Relaxed crystal structures

CdPdO2 (Pmna), relaxed in r2SCANh:
{"group": "Pmna", "cell": {"a": 5.514, "b": 4.393, "c": 4.586}, "sites": [["Cd", "2a", 0, 0, 0], ["Pd", "2c", 0.5, 0.5, 0], ["O", "4g", 0.25, 0.2907, 0.25]]}

CaCdO2 (R-3m), relaxed in r2SCANh:
{"group": "R-3m", "cell": {"a": 3.373, "c": 16.121}, "sites": [["Cd", "3a", 0, 0, 0], ["Ca", "3b", 0, 0, 0.5], ["O", "6c", 0, 0, 0.2495]]}

SrCdO2 (R-3m), relaxed in r2SCANh:
{"group": "R-3m", "cell": {"a": 3.803, "c": 19.139}, "sites": [["Cd", "3a", 0, 0, 0], ["Sr", "3b", 0, 0, 0.5], ["O", "6c", 0, 0, 0.1018]]}

SrCdO2 (R-3m), relaxed in r2SCANh:
{"group": "R-3m", "cell": {"a": 3.508, "c": 16.599}, "sites": [["Cd", "3a", 0, 0, 0], ["Sr", "3b", 0, 0, 0.5], ["O", "6c", 0, 0, 0.2552]]}

MgCdO2 (R-3m), relaxed in r2SCANh:
{"group": "R-3m", "cell": {"a": 3.131, "c": 15.664}, "sites": [["Cd", "3a", 0, 0, 0], ["Mg", "3b", 0, 0, 0.5], ["O", "6c", 0, 0, 0.2398]]}

CaCdO2 (P63/mmc), relaxed in r2SCANh:
{"group": "P6_3/mmc", "cell": {"a": 3.322, "c": 11.126}, "sites": [["Cd", "2a", 0, 0, 0], ["Ca", "2d", "1/3", "2/3", 0.75], ["O", "4f", "1/3", "2/3", 0.1234]]}

CaCdO2 (P63mc), relaxed in r2SCANh:
{"group": "P6_3mc", "cell": {"a": 3.323, "c": 11.171}, "sites": [["Cd", "2b", "1/3", "2/3", 0.6304], ["Ca", "2b", "1/3", "2/3", 0.3739], ["O", "2b", "1/3", "2/3", 0.0018], ["O", "2a", 0, 0, 0.2535]]}

BaCdO2 (P3121), relaxed in r2SCANh:
{"group": "P3_121", "cell": {"a": 6.139, "c": 7.162}, "sites": [["Cd", "3a", 0.3892, 0, "1/3"], ["Ba", "3b", 0.3497, 0, "5/6"], ["O", "6c", 0.4105, 0.3345, 0.2275]]}

BaCdSe2 (I4/mcm), relaxed in r2SCANh:
{"group": "I4/mcm", "cell": {"a": 7.797, "c": 7.367}, "sites": [["Ba", "4a", 0, 0, 0.25], ["Cd", "4b", 0, 0.5, 0.25], ["Se", "8h", 0.1794, 0.6794, 0]]}

CaCdO2 (R-3m), relaxed in r2SCANh:
{"group": "R-3m", "cell": {"a": 3.338, "c": 49.547}, "sites": [["Cd", "3a", 0, 0, 0], ["Cd", "6c", 0, 0, 0.112], ["Ca", "3b", 0, 0, 0.5], ["Ca", "6c", 0, 0, 0.7226], ["O", "6c", 0, 0, 0.3609], ["O", "6c", 0, 0, 0.4177], ["O", "6c", 0, 0, 0.8062]]}

MgCdSe2 (I-42d), relaxed in r2SCANh:
{"group": "I-42d", "cell": {"a": 6.025, "c": 12.071}, "sites": [["Cd", "4a", 0, 0, 0], ["Mg", "4b", 0, 0, 0.5], ["Se", "8d", 0.2621, 0.25, 0.125]]}
